Relaxed structures: I41/amd Sn(101) on Fm-3m Cu(100)

3 cells of Sn(101) on 9 of Cu(100), with [010] along [01-3]; the film is strained by +3.1% and −4.5% in the plane and +1.4% along its normal. The learned potential PET-MAD placed the film on the substrate, for up to three pairs of terminations. DFT then relaxed up to 6 Å on each side of the interface, with the rest of the substrate held and the rest of the film rigid, and the same atoms of each slab alone.

The interface (Cu63Sn30), relaxed in r2SCAN+rVV10:
93
Lattice="2.5239 5.0479 0 -10.0957 2.5239 0 0 0 38.4" pbc="T T F"
Cu -7.572 2.523 6.939
Cu -5.048 2.523 6.939
Cu -2.524 2.523 6.939
Cu 0 2.523 6.939
Cu -7.572 5.047 6.939
Cu -5.048 5.047 6.939
Cu -2.524 5.047 6.939
Cu 0 5.047 6.939
Cu 2.524 5.047 6.939
Cu -3.787 1.261 8.657
Cu -1.263 1.261 8.657
Cu -8.834 3.784 8.657
Cu -6.31 3.784 8.657
Cu -3.787 3.784 8.657
Cu -1.263 3.784 8.657
Cu 1.261 3.784 8.657
Cu -6.31 6.308 8.657
Cu -3.787 6.308 8.657
Cu 0.001 0.001 10.434
Cu -7.571 2.525 10.434
Cu -5.047 2.525 10.434
Cu -2.523 2.525 10.434
Cu 0.001 2.525 10.434
Cu -7.571 5.049 10.434
Cu -5.047 5.049 10.434
Cu -2.523 5.049 10.434
Cu 0.001 5.049 10.434
Cu -3.786 1.262 12.188
Cu -1.262 1.262 12.188
Cu -8.834 3.786 12.188
Cu -6.31 3.786 12.188
Cu -3.786 3.786 12.188
Cu -1.262 3.786 12.188
Cu 1.262 3.786 12.188
Cu -6.31 6.31 12.188
Cu -3.786 6.31 12.188
Cu -7.563 2.522 13.97
Cu -5.051 2.527 13.975
Cu -2.533 2.524 13.974
Cu -0.001 2.524 13.962
Cu -7.564 5.044 13.971
Cu -5.044 5.044 13.974
Cu -2.531 5.048 13.967
Cu -0.006 5.054 13.965
Cu -7.567 7.57 13.964
Cu -1.272 1.258 15.744
Cu -8.825 3.776 15.731
Cu -1.274 3.793 15.729
Cu 1.269 3.794 15.731
Cu -3.796 1.269 15.764
Cu -6.295 3.795 15.78
Cu -3.799 3.777 15.776
Cu -6.302 6.302 15.755
Cu -3.782 6.306 15.755
Cu 0.001 2.532 17.426
Cu -7.549 2.527 17.493
Cu -2.547 5.026 17.506
Cu -0.017 5.053 17.53
Cu -7.548 7.56 17.541
Cu -5.043 2.503 17.607
Cu -2.522 2.519 17.58
Cu -7.591 5.061 17.556
Cu -5.049 5.075 17.607
Sn -0.976 1.442 19.591
Sn 0.987 3.595 19.633
Sn -6.504 3.713 19.674
Sn -1.484 5.983 19.726
Sn -3.585 3.91 19.765
Sn -6.05 6.686 19.783
Sn -3.833 6.369 22.141
Sn -2.039 2.366 22.226
Sn -7.953 5.576 22.298
Sn -1.281 5.138 23.137
Sn 0.356 0.799 23.202
Sn -5.541 4.079 23.171
Sn -7.611 2.192 25.02
Sn -3.404 3.033 25.02
Sn 0.803 3.874 25.02
Sn -0.926 1.586 25.966
Sn -6.815 4.951 25.966
Sn -2.608 5.793 25.966
Sn -8.929 3.029 27.821
Sn -4.722 3.87 27.821
Sn -0.516 4.711 27.821
Sn -2.241 2.433 28.852
Sn -8.13 5.798 28.852
Sn -3.923 6.64 28.852
Sn -0.016 1.217 30.616
Sn -5.905 4.582 30.616
Sn -1.699 5.424 30.616
Sn -7.68 2.317 31.576
Sn -3.473 3.158 31.576
Sn 0.733 3.999 31.576

The strained slab of I41/amd Sn(101) alone (Sn30), relaxed in r2SCAN+rVV10:
30
Lattice="2.5239 5.0479 0 -10.0957 2.5239 0 0 0 25.6" pbc="T T F"
Sn -0.911 1.47 6.616
Sn -6.795 4.834 6.616
Sn -2.59 5.676 6.616
Sn -8.61 2.574 7.696
Sn -4.402 3.414 7.698
Sn -0.197 4.255 7.699
Sn -2.105 2.193 9.349
Sn -7.993 5.559 9.347
Sn -3.788 6.401 9.347
Sn 0.322 0.77 10.483
Sn -5.568 4.136 10.483
Sn -1.363 4.977 10.483
Sn -7.617 2.21 12.329
Sn -3.41 3.052 12.329
Sn 0.797 3.893 12.329
Sn -0.932 1.605 13.275
Sn -6.821 4.97 13.275
Sn -2.614 5.812 13.275
Sn -8.935 3.047 15.13
Sn -4.728 3.889 15.13
Sn -0.522 4.73 15.13
Sn -2.247 2.452 16.161
Sn -8.136 5.817 16.161
Sn -3.929 6.659 16.161
Sn -0.022 1.236 17.926
Sn -5.911 4.601 17.926
Sn -1.705 5.442 17.926
Sn -7.686 2.335 18.886
Sn -3.479 3.177 18.886
Sn 0.727 4.018 18.886
